Relaxed structures from a DFT study of Zn at the (20-21)[1-210] symmetric tilt grain boundary in hcp Ru

They can include metastable forms and reference structures, such as a clean host or a free molecule. Learned potentials proposed many of the starting structures, and made any amorphous part.

A periodic cell (Ru131Zn), relaxed in r2SCAN with the first 18 atoms held:
132
Lattice="8.1123 0 0 -4.0562 8.8405 0 0 0 25.0707" pbc="T T T"
Ru 1.352 1.648 0
Ru 4.056 1.648 0
Ru 6.76 1.648 0
Ru -1.352 8.221 0
Ru 1.352 8.221 0
Ru 4.056 8.221 0
Ru -1.352 4.112 1.175
Ru 1.352 4.112 1.175
Ru 4.056 4.112 1.175
Ru -2.704 6.351 1.331
Ru 0 6.351 1.331
Ru 2.704 6.351 1.331
Ru -2.704 6.351 23.74
Ru 0 6.351 23.74
Ru 2.704 6.351 23.74
Ru -1.352 4.112 23.895
Ru 1.352 4.112 23.895
Ru 4.056 4.112 23.895
Ru 1.349 0.003 2.204
Ru 4.053 0.002 2.204
Ru 6.758 0.002 2.205
Ru 0 2.246 2.368
Ru 2.704 2.247 2.366
Ru 5.408 2.246 2.365
Ru -0.001 4.713 3.388
Ru 2.701 4.712 3.389
Ru 5.408 4.713 3.388
Ru -1.353 6.992 3.518
Ru 1.351 6.992 3.518
Ru 4.055 6.992 3.519
Ru -0.003 0.61 4.481
Ru 2.701 0.61 4.481
Ru 5.405 0.61 4.481
Ru 1.353 2.861 4.657
Ru 4.056 2.862 4.658
Ru 6.76 2.861 4.657
Ru -1.357 5.349 5.614
Ru 1.35 5.349 5.614
Ru 4.053 5.348 5.613
Ru -2.705 7.606 5.805
Ru 0.001 7.608 5.802
Ru 2.705 7.606 5.805
Ru 1.349 1.226 6.728
Ru 4.052 1.228 6.726
Ru 6.757 1.227 6.728
Ru 0.001 3.484 6.915
Ru 2.705 3.49 6.918
Ru 5.41 3.489 6.918
Ru -2.697 5.979 7.885
Ru -0.002 5.971 7.88
Ru 2.692 5.979 7.885
Ru -1.352 8.229 8.047
Ru 1.351 8.229 8.048
Ru 4.056 8.226 8.051
Ru -0.003 1.832 9.017
Ru 2.703 1.848 9.009
Ru 5.402 1.848 9.01
Ru -1.352 4.105 9.141
Ru 1.35 4.106 9.141
Ru 4.055 4.117 9.152
Ru -1.365 6.58 10.134
Ru 1.36 6.58 10.136
Ru 4.053 6.585 10.17
Ru 4.056 0.008 10.321
Ru -2.7 8.83 10.331
Ru 2.699 8.83 10.331
Ru 1.351 2.478 11.204
Ru 4.051 2.473 11.211
Ru 6.752 2.478 11.204
Ru -0.001 4.704 11.397
Ru 2.701 4.722 11.356
Ru 5.409 4.722 11.355
Ru -0.001 0.618 12.536
Ru 2.673 0.63 12.536
Ru 5.436 0.631 12.536
Ru -2.737 7.177 12.535
Zn -0.004 7.156 12.535
Ru 2.728 7.178 12.534
Ru -0.002 4.704 13.675
Ru 2.701 4.724 13.717
Ru 5.409 4.723 13.717
Ru 1.353 2.478 13.867
Ru 4.052 2.473 13.859
Ru 6.753 2.478 13.866
Ru -2.7 8.83 14.74
Ru 2.698 8.83 14.74
Ru 4.056 0.008 14.751
Ru -1.364 6.582 14.936
Ru 1.36 6.581 14.936
Ru 4.055 6.586 14.902
Ru -1.351 4.106 15.93
Ru 1.35 4.106 15.931
Ru 4.056 4.117 15.919
Ru -0.002 1.832 16.055
Ru 2.705 1.848 16.061
Ru 5.404 1.849 16.061
Ru -1.353 8.23 17.024
Ru 1.351 8.23 17.024
Ru 4.056 8.227 17.021
Ru -2.697 5.979 17.186
Ru -0.001 5.972 17.191
Ru 2.693 5.98 17.186
Ru 0.001 3.486 18.157
Ru 2.704 3.491 18.154
Ru 5.409 3.49 18.154
Ru 1.349 1.227 18.342
Ru 4.053 1.228 18.344
Ru 6.758 1.227 18.342
Ru -2.705 7.607 19.266
Ru 0.001 7.609 19.269
Ru 2.706 7.607 19.267
Ru 1.351 5.35 19.457
Ru 4.053 5.349 19.457
Ru -1.356 5.35 19.457
Ru 1.353 2.861 20.414
Ru 4.057 2.863 20.413
Ru 6.76 2.861 20.413
Ru -0.001 0.611 20.59
Ru 2.703 0.611 20.59
Ru 5.407 0.611 20.59
Ru -1.353 6.993 21.553
Ru 1.351 6.993 21.553
Ru 4.056 6.992 21.552
Ru 0 4.714 21.682
Ru 2.702 4.713 21.682
Ru 5.409 4.713 21.682
Ru -0.001 2.246 22.703
Ru 2.703 2.247 22.705
Ru 5.407 2.247 22.705
Ru 1.35 0.003 22.866
Ru 4.054 0.002 22.867
Ru 6.758 0.003 22.867

A periodic cell (Ru131Zn), relaxed in r2SCAN with the first 18 atoms held:
132
Lattice="8.1123 0 0 -4.0562 8.8405 0 0 0 25.0707" pbc="T T T"
Ru 1.352 1.648 0
Ru 4.056 1.648 0
Ru 6.76 1.648 0
Ru -1.352 8.221 0
Ru 1.352 8.221 0
Ru 4.056 8.221 0
Ru -1.352 4.112 1.175
Ru 1.352 4.112 1.175
Ru 4.056 4.112 1.175
Ru -2.704 6.351 1.331
Ru 0 6.351 1.331
Ru 2.704 6.351 1.331
Ru -2.704 6.351 23.74
Ru 0 6.351 23.74
Ru 2.704 6.351 23.74
Ru -1.352 4.112 23.895
Ru 1.352 4.112 23.895
Ru 4.056 4.112 23.895
Ru 1.349 0.002 2.205
Ru 4.051 0.003 2.207
Ru 6.759 0.003 2.207
Ru 0.001 2.247 2.365
Ru 2.703 2.247 2.365
Ru 5.408 2.246 2.369
Ru -0.002 4.713 3.387
Ru 2.704 4.713 3.387
Ru 5.407 4.71 3.387
Ru -1.353 6.993 3.518
Ru 1.351 6.994 3.522
Ru 4.056 6.993 3.518
Ru -0.004 0.612 4.48
Ru 2.702 0.612 4.48
Ru 5.405 0.614 4.481
Ru 1.352 2.864 4.66
Ru 4.057 2.861 4.664
Ru 6.759 2.861 4.663
Ru -1.355 5.351 5.615
Ru 1.348 5.352 5.615
Ru 4.051 5.352 5.614
Ru -2.704 7.61 5.804
Ru 0.001 7.615 5.802
Ru 2.704 7.615 5.803
Ru 1.349 1.228 6.739
Ru 4.041 1.235 6.742
Ru 6.768 1.235 6.743
Ru 0.003 3.489 6.914
Ru 2.702 3.489 6.914
Ru 5.408 3.494 6.913
Ru -2.707 5.968 7.877
Ru -0.001 5.98 7.866
Ru 2.699 5.98 7.868
Ru -1.352 8.214 8.058
Ru 1.352 8.22 8.052
Ru 4.056 8.215 8.058
Ru -0.02 1.842 8.986
Ru 2.718 1.843 8.986
Ru 5.405 1.839 9.019
Ru -1.347 4.119 9.147
Ru 4.047 4.12 9.147
Ru 1.35 4.146 9.163
Ru -1.358 6.59 10.164
Ru 1.349 6.593 10.164
Ru 4.057 6.589 10.163
Ru 4.051 0 10.33
Ru 6.763 0 10.33
Ru -2.705 8.807 10.338
Zn 1.349 2.485 11.234
Ru 4.064 2.485 11.206
Ru 6.742 2.485 11.206
Ru 5.407 4.731 11.348
Ru -0.023 4.768 11.339
Ru 2.723 4.768 11.339
Ru -0.029 0.604 12.538
Ru 2.731 0.604 12.538
Ru 5.407 0.608 12.538
Ru -2.708 7.199 12.529
Ru -0.002 7.183 12.549
Ru 2.7 7.185 12.55
Ru -0.001 4.724 13.716
Ru 2.705 4.722 13.715
Ru 5.408 4.718 13.707
Ru 1.348 2.482 13.883
Ru 4.054 2.473 13.87
Ru 6.756 2.474 13.869
Ru -2.705 8.821 14.734
Ru 0 8.823 14.743
Ru 2.704 8.824 14.744
Ru -1.354 6.584 14.905
Ru 1.352 6.585 14.908
Ru 4.056 6.583 14.905
Ru -1.353 4.124 15.922
Ru 1.351 4.125 15.927
Ru 4.056 4.124 15.923
Ru 2.699 1.842 16.05
Ru 0.003 1.842 16.05
Ru 5.407 1.841 16.055
Ru -1.352 8.223 17.017
Ru 1.351 8.221 17.02
Ru 4.055 8.223 17.017
Ru -2.706 5.972 17.197
Ru -0.003 5.97 17.199
Ru 2.703 5.97 17.198
Ru -0.001 3.483 18.153
Ru 2.705 3.483 18.153
Ru 5.409 3.482 18.154
Ru 1.349 1.224 18.337
Ru 4.053 1.224 18.341
Ru 6.758 1.223 18.342
Ru -2.703 7.607 19.268
Ru 0 7.607 19.268
Ru 2.706 7.607 19.268
Ru -1.355 5.347 19.455
Ru 1.349 5.348 19.453
Ru 4.053 5.347 19.455
Ru 1.352 2.86 20.408
Ru 4.057 2.859 20.411
Ru 6.76 2.859 20.411
Ru -0.001 0.61 20.589
Ru 2.703 0.61 20.588
Ru 5.407 0.609 20.589
Ru -1.353 6.992 21.553
Ru 1.351 6.991 21.553
Ru 4.055 6.992 21.552
Ru -0.001 4.711 21.682
Ru 2.704 4.711 21.682
Ru 5.408 4.712 21.682
Ru -0.001 2.245 22.704
Ru 2.703 2.246 22.704
Ru 5.407 2.246 22.703
Ru 1.35 0.002 22.865
Ru 4.054 0.003 22.866
Ru 6.758 0.002 22.866

A periodic cell (Ru131Zn), relaxed in r2SCAN with the first 18 atoms held:
132
Lattice="8.1123 0 0 -4.0562 8.8405 0 0 0 25.0707" pbc="T T T"
Ru 1.352 1.648 0
Ru 4.056 1.648 0
Ru 6.76 1.648 0
Ru -1.352 8.221 0
Ru 1.352 8.221 0
Ru 4.056 8.221 0
Ru -1.352 4.112 1.175
Ru 1.352 4.112 1.175
Ru 4.056 4.112 1.175
Ru -2.704 6.351 1.331
Ru 0 6.351 1.331
Ru 2.704 6.351 1.331
Ru -2.704 6.351 23.74
Ru 0 6.351 23.74
Ru 2.704 6.351 23.74
Ru -1.352 4.112 23.895
Ru 1.352 4.112 23.895
Ru 4.056 4.112 23.895
Ru 1.348 0.004 2.206
Ru 4.053 0.005 2.204
Ru 6.758 0.004 2.206
Ru 0 2.249 2.367
Ru 2.704 2.249 2.368
Ru 5.409 2.249 2.367
Ru -0.001 4.717 3.389
Ru 2.703 4.718 3.39
Ru 5.407 4.719 3.389
Ru -1.354 6.997 3.519
Ru 1.353 6.998 3.519
Ru 4.056 6.997 3.521
Ru -0.003 0.614 4.483
Ru 2.701 0.618 4.481
Ru 5.405 0.619 4.481
Ru 1.353 2.869 4.657
Ru 4.056 2.867 4.663
Ru 6.759 2.869 4.658
Ru -1.355 5.359 5.616
Ru 1.347 5.359 5.615
Ru 4.053 5.356 5.62
Ru -2.697 7.625 5.817
Ru 0 7.619 5.805
Ru 2.698 7.625 5.817
Ru 1.347 1.244 6.726
Ru 4.053 1.233 6.733
Ru 6.757 1.244 6.727
Ru 0.001 3.494 6.92
Ru 2.701 3.498 6.913
Ru 5.411 3.497 6.913
Ru -2.706 5.978 7.875
Ru -0.003 5.991 7.879
Ru 2.7 5.979 7.874
Ru -1.358 8.236 8.042
Ru 1.357 8.236 8.042
Ru 4.057 8.225 8.056
Ru -0.004 1.871 9.008
Ru 2.695 1.89 9.01
Ru 5.412 1.891 9.01
Ru -1.355 4.134 9.15
Ru 4.054 4.118 9.147
Ru 1.353 4.134 9.15
Ru -1.356 6.561 10.193
Ru 1.352 6.559 10.193
Ru 4.053 6.576 10.169
Ru -2.75 8.836 10.322
Zn 0 8.811 10.305
Ru 2.748 8.836 10.321
Ru 1.345 2.479 11.203
Ru 4.051 2.485 11.2
Ru 6.757 2.48 11.203
Ru -0.001 4.722 11.375
Ru 2.708 4.723 11.37
Ru 5.401 4.723 11.369
Ru -0.002 0.606 12.536
Ru 2.693 0.597 12.518
Ru 5.416 0.598 12.518
Ru -2.71 7.176 12.533
Ru 2.701 7.177 12.531
Ru -0.005 7.146 12.557
Ru -0.001 4.7 13.732
Ru 2.701 4.711 13.717
Ru 5.409 4.71 13.716
Ru 1.356 2.466 13.863
Ru 4.053 2.459 13.858
Ru 6.75 2.466 13.864
Ru -2.698 8.82 14.733
Ru -0.001 8.816 14.726
Ru 2.696 8.819 14.732
Ru -1.353 6.574 14.913
Ru 1.348 6.574 14.914
Ru 4.054 6.579 14.902
Ru -1.356 4.106 15.928
Ru 1.353 4.106 15.928
Ru 4.055 4.106 15.919
Ru -0.002 1.827 16.05
Ru 2.703 1.827 16.054
Ru 5.405 1.828 16.053
Ru -1.354 8.212 17.016
Ru 1.351 8.212 17.017
Ru 4.055 8.213 17.012
Ru -2.708 5.963 17.196
Ru -0.002 5.962 17.196
Ru 2.703 5.962 17.195
Ru 0 3.474 18.153
Ru 2.706 3.476 18.155
Ru 5.407 3.475 18.154
Ru 1.349 1.217 18.337
Ru 4.053 1.216 18.339
Ru 6.757 1.217 18.338
Ru -2.703 7.601 19.265
Ru 0 7.6 19.267
Ru 2.703 7.601 19.265
Ru -1.356 5.341 19.454
Ru 1.349 5.341 19.454
Ru 4.053 5.342 19.454
Ru 1.352 2.855 20.41
Ru 4.056 2.854 20.411
Ru 6.76 2.855 20.41
Ru -0.002 0.604 20.587
Ru 2.702 0.605 20.588
Ru 5.407 0.605 20.588
Ru -1.354 6.988 21.551
Ru 1.351 6.989 21.551
Ru 4.055 6.988 21.552
Ru -0.001 4.708 21.681
Ru 2.703 4.709 21.682
Ru 5.407 4.708 21.682
Ru -0.001 2.245 22.703
Ru 2.703 2.244 22.704
Ru 5.408 2.243 22.704
Ru 1.35 0 22.865
Ru 4.054 -0.001 22.865
Ru 6.758 0 22.865

A periodic cell (Ru131Zn), relaxed in r2SCAN with the first 18 atoms held:
132
Lattice="8.1123 0 0 -4.0562 8.8405 0 0 0 25.0707" pbc="T T T"
Ru 1.352 1.648 0
Ru 4.056 1.648 0
Ru 6.76 1.648 0
Ru -1.352 8.221 0
Ru 1.352 8.221 0
Ru 4.056 8.221 0
Ru -1.352 4.112 1.175
Ru 1.352 4.112 1.175
Ru 4.056 4.112 1.175
Ru -2.704 6.351 1.331
Ru 0 6.351 1.331
Ru 2.704 6.351 1.331
Ru -2.704 6.351 23.74
Ru 0 6.351 23.74
Ru 2.704 6.351 23.74
Ru -1.352 4.112 23.895
Ru 1.352 4.112 23.895
Ru 4.056 4.112 23.895
Ru 1.349 0.003 2.205
Ru 4.053 0.003 2.204
Ru 6.758 0.003 2.205
Ru 0 2.248 2.367
Ru 2.703 2.247 2.369
Ru 5.409 2.247 2.368
Ru -0.001 4.714 3.389
Ru 2.704 4.715 3.389
Ru 5.407 4.715 3.39
Ru -1.353 6.995 3.52
Ru 1.351 6.995 3.52
Ru 4.056 6.995 3.519
Ru -0.003 0.616 4.484
Ru 2.702 0.615 4.484
Ru 5.404 0.615 4.484
Ru 1.355 2.866 4.661
Ru 4.056 2.866 4.661
Ru 6.758 2.866 4.661
Ru -1.356 5.354 5.617
Ru 1.348 5.354 5.617
Ru 4.052 5.352 5.617
Ru -2.704 7.614 5.805
Ru 0 7.609 5.809
Ru 2.704 7.615 5.805
Ru 1.349 1.234 6.729
Ru 4.053 1.23 6.734
Ru 6.756 1.234 6.73
Ru 0 3.494 6.918
Ru 2.7 3.498 6.928
Ru 5.413 3.498 6.928
Ru -2.706 5.986 7.873
Ru -0.003 5.976 7.883
Ru 2.701 5.987 7.873
Ru -1.353 8.233 8.055
Ru 1.353 8.233 8.055
Ru 4.057 8.232 8.053
Ru 2.704 1.85 9.022
Ru 5.403 1.849 9.023
Ru -0.003 1.86 9.014
Ru -1.363 4.121 9.129
Ru 1.361 4.121 9.128
Ru 4.055 4.126 9.151
Ru -1.371 6.629 10.164
Ru 1.366 6.629 10.162
Ru 4.053 6.618 10.164
Ru 1.349 0.005 10.329
Ru 6.762 0.005 10.329
Ru -0.001 8.829 10.345
Ru 1.341 2.463 11.223
Ru 4.051 2.478 11.215
Ru 6.763 2.462 11.222
Zn -0.002 4.727 11.26
Ru 2.732 4.732 11.358
Ru 5.376 4.732 11.357
Ru -0.001 0.609 12.54
Ru 2.7 0.617 12.542
Ru 5.409 0.617 12.543
Ru -2.709 7.191 12.529
Ru -0.004 7.16 12.542
Ru 2.701 7.192 12.53
Ru 0 4.7 13.711
Ru 2.714 4.715 13.703
Ru 5.397 4.715 13.704
Ru 1.352 2.468 13.875
Ru 4.053 2.474 13.873
Ru 6.754 2.469 13.875
Ru -2.704 8.815 14.747
Ru -0.001 8.825 14.734
Ru 2.701 8.816 14.746
Ru -1.351 6.584 14.893
Ru 1.348 6.585 14.893
Ru 4.054 6.575 14.904
Ru -1.355 4.122 15.9
Ru 1.354 4.121 15.9
Ru 4.055 4.119 15.928
Ru -0.002 1.834 16.054
Ru 2.704 1.843 16.06
Ru 5.405 1.842 16.06
Ru -1.353 8.218 17.014
Ru 1.351 8.218 17.014
Ru 4.056 8.219 17.018
Ru -2.705 5.967 17.194
Ru -0.002 5.966 17.19
Ru 2.701 5.967 17.194
Ru 0 3.481 18.15
Ru 2.704 3.481 18.153
Ru 5.41 3.481 18.153
Ru 1.35 1.222 18.339
Ru 4.054 1.22 18.34
Ru 6.758 1.222 18.339
Ru -2.703 7.605 19.266
Ru 0 7.604 19.266
Ru 2.703 7.605 19.266
Ru -1.354 5.345 19.452
Ru 1.349 5.345 19.451
Ru 4.053 5.346 19.451
Ru 1.351 2.859 20.408
Ru 4.056 2.858 20.41
Ru 6.761 2.858 20.408
Ru -0.001 0.607 20.588
Ru 2.703 0.608 20.588
Ru 5.407 0.609 20.588
Ru -1.353 6.99 21.551
Ru 1.351 6.99 21.551
Ru 4.055 6.99 21.55
Ru -0.001 4.711 21.681
Ru 2.703 4.71 21.681
Ru 5.407 4.71 21.681
Ru -0.001 2.245 22.703
Ru 2.703 2.246 22.702
Ru 5.408 2.245 22.702
Ru 1.35 0.001 22.865
Ru 4.054 0.001 22.865
Ru 6.758 0.001 22.865

A periodic cell (Ru131Zn), relaxed in r2SCAN with the first 18 atoms held:
132
Lattice="8.1123 0 0 -4.0562 8.8405 0 0 0 25.0707" pbc="T T T"
Ru 1.352 1.648 0
Ru 4.056 1.648 0
Ru 6.76 1.648 0
Ru -1.352 8.221 0
Ru 1.352 8.221 0
Ru 4.056 8.221 0
Ru -1.352 4.112 1.175
Ru 1.352 4.112 1.175
Ru 4.056 4.112 1.175
Ru -2.704 6.351 1.331
Ru 0 6.351 1.331
Ru 2.704 6.351 1.331
Ru -2.704 6.351 23.74
Ru 0 6.351 23.74
Ru 2.704 6.351 23.74
Ru -1.352 4.112 23.895
Ru 1.352 4.112 23.895
Ru 4.056 4.112 23.895
Ru 1.349 0.002 2.205
Ru 4.054 0.001 2.207
Ru 6.757 0.002 2.207
Ru -0.003 2.245 2.366
Ru 2.707 2.245 2.365
Ru 5.407 2.244 2.365
Ru -0.001 4.712 3.387
Ru 2.703 4.712 3.386
Ru 5.407 4.706 3.388
Ru -1.353 6.99 3.518
Ru 1.352 6.986 3.523
Ru 4.055 6.99 3.519
Ru -0.002 0.608 4.482
Ru 2.7 0.608 4.481
Ru 5.405 0.604 4.483
Ru 1.352 2.861 4.662
Ru 4.05 2.867 4.676
Ru 6.767 2.867 4.675
Ru 1.348 5.342 5.623
Ru -1.356 5.35 5.617
Ru 4.053 5.35 5.617
Ru -2.704 7.6 5.807
Ru 0 7.607 5.801
Ru 2.704 7.607 5.801
Ru 1.348 1.228 6.728
Ru 4.051 1.216 6.73
Ru 6.758 1.216 6.731
Ru -0.007 3.475 6.896
Ru 2.713 3.475 6.896
Ru 5.409 3.469 6.925
Ru -2.707 5.984 7.87
Ru -0.006 5.994 7.875
Ru 2.704 5.994 7.876
Ru -1.354 8.218 8.054
Ru 1.351 8.206 8.065
Ru 4.058 8.217 8.055
Ru -0.014 1.794 9.028
Ru 2.712 1.794 9.028
Ru 5.405 1.833 9.014
Ru -1.391 4.117 9.145
Zn 1.351 4.1 9.087
Ru 4.093 4.117 9.146
Ru -1.35 6.572 10.176
Ru 1.349 6.614 10.162
Ru 4.049 6.573 10.176
Ru -2.706 8.83 10.334
Ru -0.004 8.827 10.338
Ru 2.706 8.827 10.337
Ru 1.347 2.487 11.191
Ru 4.055 2.473 11.202
Ru 6.751 2.474 11.202
Ru 0.032 4.688 11.348
Ru 2.669 4.689 11.346
Ru 5.405 4.72 11.37
Ru 0.005 0.617 12.539
Ru 2.696 0.617 12.539
Ru 5.407 0.615 12.54
Ru -2.709 7.186 12.538
Ru -0.008 7.197 12.529
Ru 2.703 7.197 12.529
Ru -0.014 4.743 13.697
Ru 2.715 4.744 13.696
Ru 5.407 4.733 13.717
Ru 1.348 2.493 13.858
Ru 4.049 2.492 13.86
Ru 6.759 2.491 13.86
Ru 4.056 0.001 14.741
Ru 6.758 0 14.742
Ru -2.706 8.839 14.741
Ru -1.356 6.599 14.908
Ru 1.35 6.597 14.897
Ru 4.056 6.599 14.908
Ru -1.352 4.126 15.921
Ru 1.35 4.13 15.898
Ru 4.052 4.126 15.922
Ru 5.406 1.85 16.05
Ru -0.002 1.849 16.055
Ru 2.701 1.849 16.056
Ru -1.353 8.23 17.02
Ru 1.351 8.23 17.016
Ru 4.054 8.23 17.02
Ru -2.707 5.979 17.194
Ru -0.001 5.977 17.192
Ru 2.699 5.978 17.192
Ru 5.409 3.49 18.149
Ru 0.001 3.49 18.151
Ru 2.704 3.49 18.151
Ru 1.349 1.232 18.339
Ru 4.052 1.231 18.338
Ru 6.758 1.231 18.338
Ru -2.704 7.613 19.265
Ru 0 7.613 19.265
Ru 2.704 7.612 19.265
Ru -1.355 5.353 19.452
Ru 1.349 5.352 19.451
Ru 4.052 5.353 19.452
Ru 1.352 2.864 20.409
Ru 4.056 2.865 20.408
Ru 6.761 2.865 20.408
Ru -0.002 0.614 20.588
Ru 2.703 0.613 20.588
Ru 5.407 0.614 20.588
Ru -1.353 6.994 21.551
Ru 1.351 6.995 21.552
Ru 4.055 6.994 21.551
Ru -0.001 4.714 21.681
Ru 2.703 4.714 21.681
Ru 5.407 4.714 21.681
Ru -0.001 2.248 22.703
Ru 2.703 2.248 22.702
Ru 5.407 2.248 22.702
Ru 1.35 0.004 22.866
Ru 4.054 0.003 22.865
Ru 6.758 0.003 22.866

A periodic cell (Ru131Zn), relaxed in r2SCAN with the first 18 atoms held:
132
Lattice="8.1123 0 0 -4.0562 8.8405 0 0 0 25.0707" pbc="T T T"
Ru 1.352 1.648 0
Ru 4.056 1.648 0
Ru 6.76 1.648 0
Ru -1.352 8.221 0
Ru 1.352 8.221 0
Ru 4.056 8.221 0
Ru -1.352 4.112 1.175
Ru 1.352 4.112 1.175
Ru 4.056 4.112 1.175
Ru -2.704 6.351 1.331
Ru 0 6.351 1.331
Ru 2.704 6.351 1.331
Ru -2.704 6.351 23.74
Ru 0 6.351 23.74
Ru 2.704 6.351 23.74
Ru -1.352 4.112 23.895
Ru 1.352 4.112 23.895
Ru 4.056 4.112 23.895
Ru 1.349 0.002 2.203
Ru 4.053 0.003 2.204
Ru 6.758 0.004 2.204
Ru 0 2.247 2.366
Ru 2.705 2.247 2.365
Ru 5.408 2.249 2.368
Ru -0.002 4.713 3.388
Ru 2.704 4.713 3.387
Ru 5.407 4.713 3.388
Ru -1.353 6.991 3.521
Ru 1.352 6.993 3.515
Ru 4.056 6.991 3.521
Ru -0.004 0.612 4.479
Ru 2.702 0.612 4.479
Ru 5.405 0.611 4.479
Ru 1.352 2.862 4.659
Ru 4.056 2.865 4.659
Ru 6.76 2.864 4.66
Ru -1.346 5.358 5.625
Ru 1.349 5.35 5.618
Ru 4.043 5.358 5.625
Ru -2.704 7.615 5.801
Ru 0.001 7.61 5.801
Ru 2.703 7.61 5.801
Ru 1.349 1.221 6.734
Ru 4.052 1.233 6.723
Ru 6.758 1.234 6.724
Ru 0.001 3.478 6.916
Ru 2.704 3.478 6.916
Ru 5.409 3.491 6.916
Ru -2.707 5.971 7.879
Ru -0.011 5.971 7.865
Ru 2.71 5.971 7.864
Ru 1.353 8.254 8.04
Ru -1.349 8.226 8.052
Ru 4.052 8.226 8.052
Ru 0.001 1.842 9.01
Ru 2.696 1.844 9.008
Ru 5.405 1.84 9.017
Ru -1.357 4.123 9.141
Ru 4.058 4.124 9.142
Ru 1.35 4.098 9.154
Ru -1.387 6.588 10.161
Zn 1.348 6.63 10.182
Ru 4.085 6.588 10.161
Ru 1.351 0.004 10.328
Ru 4.046 0.041 10.309
Ru 6.766 0.039 10.309
Ru 1.347 2.492 11.199
Ru 4.046 2.494 11.214
Ru 6.76 2.495 11.215
Ru -0.012 4.712 11.35
Ru 2.711 4.712 11.352
Ru 5.406 4.712 11.371
Ru -0.008 0.609 12.536
Ru 2.708 0.609 12.536
Ru 5.406 0.603 12.532
Ru -2.709 7.188 12.521
Ru -0.006 7.179 12.589
Ru 2.7 7.179 12.589
Ru -0.003 4.715 13.708
Ru 2.705 4.715 13.709
Ru 5.407 4.721 13.715
Ru 1.348 2.48 13.86
Ru 4.053 2.479 13.866
Ru 6.756 2.479 13.865
Ru -2.706 8.834 14.741
Ru 0 8.836 14.751
Ru 2.703 8.836 14.751
Ru -1.35 6.589 14.902
Ru 1.35 6.579 14.897
Ru 4.049 6.588 14.902
Ru -1.355 4.123 15.926
Ru 1.35 4.121 15.925
Ru 4.055 4.123 15.926
Ru 0 1.843 16.057
Ru 2.701 1.843 16.057
Ru 5.406 1.837 16.055
Ru -1.354 8.221 17.019
Ru 1.35 8.218 17.018
Ru 4.056 8.221 17.018
Ru -2.707 5.97 17.2
Ru -0.005 5.971 17.201
Ru 2.703 5.971 17.201
Ru 0 3.483 18.154
Ru 2.704 3.483 18.154
Ru 5.408 3.481 18.153
Ru 1.349 1.224 18.34
Ru 4.052 1.225 18.341
Ru 6.757 1.224 18.341
Ru -2.704 7.608 19.269
Ru 0 7.607 19.269
Ru 2.704 7.608 19.269
Ru -1.354 5.348 19.454
Ru 1.349 5.348 19.455
Ru 4.052 5.349 19.454
Ru 1.352 2.86 20.411
Ru 4.056 2.86 20.411
Ru 6.76 2.86 20.411
Ru -0.001 0.61 20.589
Ru 2.703 0.61 20.59
Ru 5.407 0.61 20.588
Ru -1.353 6.991 21.552
Ru 1.351 6.992 21.553
Ru 4.055 6.991 21.553
Ru -0.002 4.711 21.682
Ru 2.704 4.711 21.682
Ru 5.407 4.711 21.683
Ru -0.001 2.246 22.704
Ru 2.703 2.246 22.705
Ru 5.407 2.246 22.703
Ru 1.35 0.002 22.866
Ru 4.054 0.002 22.866
Ru 6.758 0.002 22.866
